Relaxed structures: F-43m CdTe(100) on Fm-3m CaSe(100)

4 cells of CdTe(100) on 5 of CaSe(100), with [01-1] along [01-3]; the film is strained by +1.4% and +1.4% in the plane and −2.0% along its normal. The learned potential PET-MAD placed the film on the substrate, for up to three pairs of terminations. DFT then relaxed up to 6 Å on each side of the interface, with the rest of the substrate held and the rest of the film rigid, and the same atoms of each slab alone.

The interface (35 Ca, 28 Cd, 35 Se and 28 Te atoms), relaxed in r2SCAN+rVV10:
126
Lattice="4.1864 8.3727 0 -8.3727 4.1864 0 0 0 53.76" pbc="T T F"
Se -2.093 2.092 6.703
Se -6.279 6.279 6.703
Se -2.093 6.279 6.703
Se 2.094 6.279 6.703
Se -2.093 10.465 6.703
Ca -8.372 4.185 6.815
Ca -4.186 4.185 6.815
Ca 0.001 4.185 6.815
Ca -4.186 8.372 6.815
Ca 0.001 8.372 6.815
Ca -2.093 2.093 9.669
Se -4.188 4.186 9.71
Se -0.002 4.186 9.71
Ca -6.279 6.279 9.669
Ca -2.093 6.279 9.669
Ca 2.094 6.279 9.669
Se -4.188 8.372 9.71
Se -0.002 8.372 9.71
Se 4.185 8.372 9.71
Ca -2.093 10.466 9.669
Ca 0 0 12.648
Se -2.093 2.093 12.648
Ca -4.186 4.186 12.648
Ca 0 4.186 12.648
Se -6.279 6.279 12.648
Se -2.093 6.28 12.648
Se 2.093 6.279 12.648
Ca -4.186 8.373 12.648
Ca 0 8.373 12.648
Se -2.093 10.466 12.648
Se 0 0 15.608
Ca -2.093 2.093 15.608
Se -4.186 4.186 15.608
Se 0 4.186 15.608
Ca -6.279 6.279 15.608
Ca -2.093 6.28 15.608
Ca 2.093 6.279 15.608
Se -4.186 8.373 15.608
Se 0 8.373 15.608
Ca -2.093 10.466 15.608
Ca 0 0 18.568
Se -2.093 2.093 18.568
Ca -4.186 4.186 18.568
Ca 0 4.186 18.568
Se -6.279 6.279 18.568
Se -2.093 6.28 18.568
Se 2.093 6.279 18.568
Ca -4.186 8.373 18.568
Ca 0 8.373 18.568
Se -2.093 10.466 18.568
Ca -2.094 2.069 21.482
Se -4.196 4.17 21.486
Se 0.014 4.188 21.48
Ca -6.258 6.283 21.539
Ca -2.107 6.292 21.504
Ca 2.085 6.295 21.512
Se -0.026 8.38 21.538
Ca -2.102 10.475 21.534
Se -4.174 12.541 21.539
Se -4.188 8.412 21.587
Se -2.097 2.043 24.344
Ca -0.051 4.106 24.334
Ca -4.066 4.19 24.37
Se -2.087 6.239 24.387
Ca -0.003 0.097 24.501
Se -6.237 6.273 24.482
Se 2.043 6.304 24.515
Ca -0.06 8.368 24.506
Ca -4.192 8.316 24.62
Se -2.103 10.524 24.689
Cd -5.893 3.438 27.123
Cd 1.436 6.2 27.176
Te -3.242 3.117 27.745
Te 0.342 0.786 27.819
Te -0.973 7.332 27.768
Te -4.881 8.776 27.922
Cd -2.208 5.212 29.364
Cd -6.524 6.92 29.375
Cd 0.063 9.359 29.433
Cd -4.313 11.112 29.53
Te -0.151 3.994 30.973
Te -4.343 6.069 31.031
Te 2.013 8.129 31.074
Te -2.124 10.223 31.057
Cd -1.153 1.872 32.626
Cd -5.34 3.965 32.626
Cd 0.94 6.058 32.626
Cd -3.247 8.151 32.626
Te -3.247 2.918 34.226
Te -7.433 5.012 34.226
Te -1.153 7.105 34.226
Te -5.34 9.198 34.226
Cd -2.2 5.012 35.826
Cd -6.386 7.105 35.826
Cd -0.107 9.198 35.826
Cd -4.293 11.291 35.826
Te -0.107 3.965 37.425
Te -4.293 6.058 37.425
Te 1.986 8.151 37.425
Te -2.2 10.245 37.425
Cd -1.153 1.872 39.025
Cd -5.34 3.965 39.025
Cd 0.94 6.058 39.025
Cd -3.247 8.151 39.025
Te -3.247 2.918 40.625
Te -7.433 5.012 40.625
Te -1.153 7.105 40.625
Te -5.34 9.198 40.625
Cd -2.2 5.012 42.224
Cd -6.386 7.105 42.224
Cd -0.107 9.198 42.224
Cd -4.293 11.291 42.224
Te -0.121 3.972 43.818
Te -4.281 6.052 43.818
Te 1.998 8.145 43.818
Te -2.214 10.252 43.818
Cd -1.158 1.873 45.436
Cd -5.34 3.965 45.438
Cd 0.939 6.058 45.438
Cd -3.252 8.152 45.436
Te -3.377 2.664 47.089
Cd -2.199 5.021 47.089
Te -7.301 5.284 47.081
Te -1.022 7.377 47.081
Te -5.471 8.944 47.089
Cd -4.292 11.301 47.089

The strained slab of F-43m CdTe(100) alone (28 Cd and 28 Te atoms), relaxed in r2SCAN+rVV10:
56
Lattice="4.1864 8.3727 0 -8.3727 4.1864 0 0 0 33.6" pbc="T T F"
Te -2.98 2.788 7.14
Cd -5.348 3.967 7.121
Te -7.712 5.154 7.141
Cd 0.932 6.062 7.12
Te -1.433 7.248 7.142
Te -5.074 9.068 7.14
Cd -2.205 5.017 8.787
Cd -6.391 7.11 8.787
Cd -0.111 9.204 8.787
Cd -4.299 11.296 8.786
Te -0.104 3.986 10.409
Te -4.305 6.05 10.409
Te 1.975 8.142 10.409
Te -2.197 10.265 10.409
Cd -1.156 1.877 12.002
Cd -5.342 3.97 12.002
Cd 0.938 6.063 12.002
Cd -3.249 8.156 12.002
Te -3.249 2.923 13.602
Te -7.435 5.016 13.602
Te -1.156 7.11 13.602
Te -5.342 9.203 13.602
Cd -2.202 5.016 15.201
Cd -6.389 7.11 15.201
Cd -0.109 9.203 15.201
Cd -4.295 11.296 15.201
Te -0.109 3.97 16.801
Te -4.295 6.063 16.801
Te 1.984 8.156 16.801
Te -2.202 10.249 16.801
Cd -1.156 1.877 18.401
Cd -5.342 3.97 18.401
Cd 0.938 6.063 18.401
Cd -3.249 8.156 18.401
Te -3.249 2.923 20.001
Te -7.435 5.016 20.001
Te -1.156 7.11 20.001
Te -5.342 9.203 20.001
Cd -2.202 5.016 21.6
Cd -6.389 7.11 21.6
Cd -0.109 9.203 21.6
Cd -4.295 11.296 21.6
Te -0.123 3.977 23.194
Te -4.283 6.057 23.193
Te 1.996 8.15 23.193
Te -2.216 10.257 23.194
Cd -1.161 1.878 24.812
Cd -5.343 3.97 24.814
Cd 0.937 6.063 24.814
Cd -3.254 8.157 24.812
Te -3.38 2.669 26.465
Cd -2.201 5.026 26.464
Te -7.303 5.289 26.457
Te -1.024 7.382 26.457
Te -5.473 8.948 26.465
Cd -4.295 11.306 26.464

The interface (35 Ca, 28 Cd, 35 Se and 28 Te atoms), relaxed in r2SCAN+rVV10:
126
Lattice="4.1864 8.3727 0 -8.3727 4.1864 0 0 0 57.6" pbc="T T F"
Se -2.093 2.092 6.919
Se -6.279 6.279 6.919
Se -2.093 6.279 6.919
Se 2.094 6.279 6.919
Se -2.093 10.465 6.919
Ca -8.372 4.185 7.031
Ca -4.186 4.185 7.031
Ca 0.001 4.185 7.031
Ca -4.186 8.372 7.031
Ca 0.001 8.372 7.031
Ca -2.093 2.093 9.885
Se -4.188 4.186 9.926
Se -0.002 4.186 9.926
Ca -6.279 6.279 9.885
Ca -2.093 6.279 9.885
Ca 2.094 6.279 9.885
Se -4.188 8.372 9.926
Se -0.002 8.372 9.926
Se 4.185 8.372 9.926
Ca -2.093 10.466 9.885
Ca 0 0 12.864
Se -2.093 2.093 12.864
Ca -4.186 4.186 12.864
Ca 0 4.186 12.864
Se -6.279 6.279 12.864
Se -2.093 6.28 12.864
Se 2.093 6.279 12.864
Ca -4.186 8.373 12.864
Ca 0 8.373 12.864
Se -2.093 10.466 12.864
Se 0 0 15.824
Ca -2.093 2.093 15.824
Se -4.186 4.186 15.824
Se 0 4.186 15.824
Ca -6.279 6.279 15.824
Ca -2.093 6.28 15.824
Ca 2.093 6.279 15.824
Se -4.186 8.373 15.824
Se 0 8.373 15.824
Ca -2.093 10.466 15.824
Ca 0 0 18.784
Se -2.093 2.093 18.784
Ca -4.186 4.186 18.784
Ca 0 4.186 18.784
Se -6.279 6.279 18.784
Se -2.093 6.28 18.784
Se 2.093 6.279 18.784
Ca -4.186 8.373 18.784
Ca 0 8.373 18.784
Se -2.093 10.466 18.784
Ca -2.089 2.101 21.738
Se -8.371 4.186 21.695
Se -4.184 4.187 21.733
Se 0.006 4.195 21.738
Ca -6.277 6.281 21.742
Ca 2.095 6.277 21.741
Se -4.188 8.363 21.739
Se 0.001 8.371 21.732
Ca -2.094 10.457 21.741
Ca -2.092 6.279 21.781
Ca -8.369 4.184 24.559
Ca -4.188 4.164 24.642
Ca 0.007 8.39 24.637
Se -2.053 2.107 24.673
Ca 0.013 4.202 24.659
Se -6.285 6.238 24.697
Se 2.104 6.318 24.697
Ca -4.19 8.355 24.662
Se -2.126 10.45 24.681
Se -2.09 6.277 24.804
Te -6.253 8.367 27.595
Te -4.113 2.065 27.714
Cd 2.545 5.877 29.649
Cd -6.647 6.659 29.645
Cd -1.087 9.129 29.749
Cd -3.014 3.412 29.756
Te -0.691 3.024 31.213
Te -4.955 5.057 31.183
Te 0.851 7.475 31.187
Te -3.409 9.506 31.21
Cd -2.014 1.048 32.793
Cd 0.05 5.272 32.799
Cd -4.146 7.259 32.798
Cd -2.084 11.48 32.794
Te -4.142 2.079 34.393
Te -8.328 4.173 34.393
Te -2.049 6.266 34.393
Te -6.235 8.359 34.393
Cd -3.095 4.173 35.992
Cd -7.282 6.266 35.992
Cd -1.002 8.359 35.992
Cd -5.189 10.452 35.992
Te -1.002 3.126 37.592
Te -5.189 5.219 37.592
Te 1.091 7.312 37.592
Te -3.095 9.405 37.592
Cd -2.049 1.033 39.192
Cd -6.235 3.126 39.192
Cd 0.044 5.219 39.192
Cd -4.142 7.312 39.192
Te -4.142 2.079 40.791
Te -8.328 4.173 40.791
Te -2.049 6.266 40.791
Te -6.235 8.359 40.791
Cd -3.095 4.173 42.391
Cd -7.282 6.266 42.391
Cd -1.002 8.359 42.391
Cd -5.189 10.452 42.391
Te -1.002 3.126 43.991
Te -5.189 5.219 43.991
Te 1.091 7.312 43.991
Te -3.095 9.405 43.991
Cd -6.227 3.147 45.578
Cd 0.053 5.24 45.578
Cd -4.151 7.29 45.582
Cd 2.129 9.383 45.582
Te -4.138 2.094 47.196
Te -8.322 4.182 47.2
Te -2.042 6.275 47.2
Te -6.231 8.373 47.196
Cd 0.546 2.375 48.671
Cd -2.544 3.915 48.678
Cd -1.547 8.654 48.671
Cd -4.637 10.194 48.678
Te -1.031 3.075 50.729
Te -3.125 9.355 50.729

The strained slab of F-43m CdTe(100) alone (28 Cd and 28 Te atoms), relaxed in r2SCAN+rVV10:
56
Lattice="4.1864 8.3727 0 -8.3727 4.1864 0 0 0 38.4" pbc="T T F"
Te -4.171 2.095 7.656
Te -6.254 8.372 7.655
Cd -3.359 3.616 9.7
Cd -6.997 6.817 9.7
Cd -0.72 8.91 9.701
Cd -5.453 9.897 9.7
Te -0.996 3.123 11.197
Te -5.182 5.219 11.193
Te 1.097 7.312 11.193
Te -3.091 9.403 11.199
Cd -2.028 1.022 12.808
Cd -6.25 3.138 12.806
Cd 0.029 5.231 12.806
Cd -4.121 7.301 12.808
Te -4.139 2.078 14.401
Te -8.326 4.171 14.401
Te -2.046 6.264 14.401
Te -6.233 8.358 14.401
Cd -3.093 4.171 16.001
Cd -7.279 6.264 16.001
Cd -1 8.358 16.001
Cd -5.186 10.451 16.001
Te -1 3.125 17.601
Te -5.186 5.218 17.601
Te 1.093 7.311 17.601
Te -3.093 9.404 17.601
Cd -2.046 1.032 19.2
Cd -6.233 3.125 19.2
Cd 0.047 5.218 19.2
Cd -4.139 7.311 19.2
Te -4.139 2.078 20.8
Te -8.326 4.171 20.8
Te -2.046 6.264 20.8
Te -6.233 8.358 20.8
Cd -3.093 4.171 22.4
Cd -7.279 6.264 22.4
Cd -1 8.358 22.4
Cd -5.186 10.451 22.4
Te -1 3.125 23.999
Te -5.186 5.218 23.999
Te 1.093 7.311 23.999
Te -3.093 9.404 23.999
Cd -6.224 3.146 25.587
Cd 0.055 5.239 25.587
Cd -4.148 7.288 25.59
Cd 2.131 9.382 25.59
Te -4.136 2.093 27.204
Te -8.319 4.18 27.209
Te -2.04 6.274 27.209
Te -6.229 8.372 27.204
Cd 0.548 2.374 28.679
Cd -2.541 3.914 28.686
Cd -1.545 8.653 28.679
Cd -4.634 10.193 28.686
Te -1.029 3.074 30.738
Te -3.122 9.354 30.738
